Relaxed structures: Fm-3m Pt(100) on Fm-3m Ni(100)

4 cells of Pt(100) on 5 of Ni(100), with [01-1] along [01-3]; the film is strained by −1.5% and −1.5% in the plane and +2.3% along its normal. The learned potential PET-MAD placed the film on the substrate, for up to three pairs of terminations. DFT then relaxed up to 6 Å on each side of the interface, with the rest of the substrate held and the rest of the film rigid, and the same atoms of each slab alone.

The interface (Ni35Pt24), relaxed in r2SCAN+rVV10:
59
Lattice="2.4529 4.9059 0 -4.9059 2.4529 0 0 0 35.84" pbc="T T F"
Ni 0 0 6.669
Ni -2.453 2.453 6.669
Ni 0 2.453 6.669
Ni -2.453 4.906 6.669
Ni 0 4.906 6.669
Ni -1.226 1.226 8.403
Ni -3.679 3.679 8.403
Ni -1.226 3.679 8.403
Ni 1.227 3.679 8.403
Ni -1.226 6.132 8.403
Ni 0 0 10.138
Ni -2.453 2.453 10.138
Ni 0 2.453 10.138
Ni -2.453 4.906 10.138
Ni 0 4.906 10.138
Ni -1.226 1.226 11.872
Ni -3.679 3.679 11.872
Ni -1.226 3.679 11.872
Ni 1.227 3.679 11.872
Ni -1.226 6.132 11.872
Ni -2.451 2.454 13.609
Ni 0.001 2.451 13.609
Ni -2.453 4.906 13.592
Ni -0.001 4.907 13.609
Ni 2.451 4.905 13.609
Ni -1.226 1.227 15.343
Ni -3.671 3.697 15.337
Ni -1.243 3.688 15.337
Ni 1.244 3.671 15.337
Ni -1.234 6.115 15.337
Ni -2.479 2.438 17.036
Ni -4.88 2.468 17.036
Ni -0.014 2.479 17.037
Ni 0.015 4.88 17.036
Ni -2.453 4.906 17.197
Pt -1.326 3.33 19.035
Pt -4.029 3.778 19.035
Pt 1.326 4.028 19.035
Pt -0.877 6.033 19.035
Pt -1.227 1.225 20.966
Pt -2.453 4.904 21.135
Pt -3.68 2.451 21.31
Pt 0 3.677 21.31
Pt 0.608 1.825 23.218
Pt -1.828 3.059 23.218
Pt 1.826 4.295 23.218
Pt -0.61 5.529 23.218
Pt -1.227 1.224 25.224
Pt -3.68 2.45 25.224
Pt -0.001 3.677 25.224
Pt -2.454 4.903 25.224
Pt 0.612 1.837 27.228
Pt -1.841 3.063 27.228
Pt 1.839 4.29 27.228
Pt -0.614 5.516 27.228
Pt -1.228 1.225 29.183
Pt -3.68 2.451 29.183
Pt -0.001 3.678 29.183
Pt -2.454 4.904 29.183

The strained slab of Fm-3m Pt(100) alone (Pt24), relaxed in r2SCAN+rVV10:
24
Lattice="2.4529 4.9059 0 -4.9059 2.4529 0 0 0 23.04" pbc="T T F"
Pt 0.611 1.838 6.56
Pt -1.842 3.064 6.56
Pt 1.838 4.291 6.56
Pt -0.615 5.517 6.56
Pt -1.228 1.224 8.517
Pt -3.682 2.45 8.517
Pt -0.002 3.677 8.517
Pt -2.455 4.903 8.517
Pt 0.611 1.836 10.509
Pt -1.842 3.062 10.509
Pt 1.838 4.289 10.509
Pt -0.615 5.515 10.509
Pt -1.228 1.222 12.518
Pt -3.681 2.448 12.518
Pt -0.002 3.674 12.518
Pt -2.455 4.901 12.518
Pt 0.611 1.835 14.522
Pt -1.842 3.061 14.522
Pt 1.838 4.287 14.522
Pt -0.615 5.514 14.522
Pt -1.228 1.222 16.477
Pt -3.681 2.449 16.477
Pt -0.002 3.675 16.477
Pt -2.455 4.902 16.477
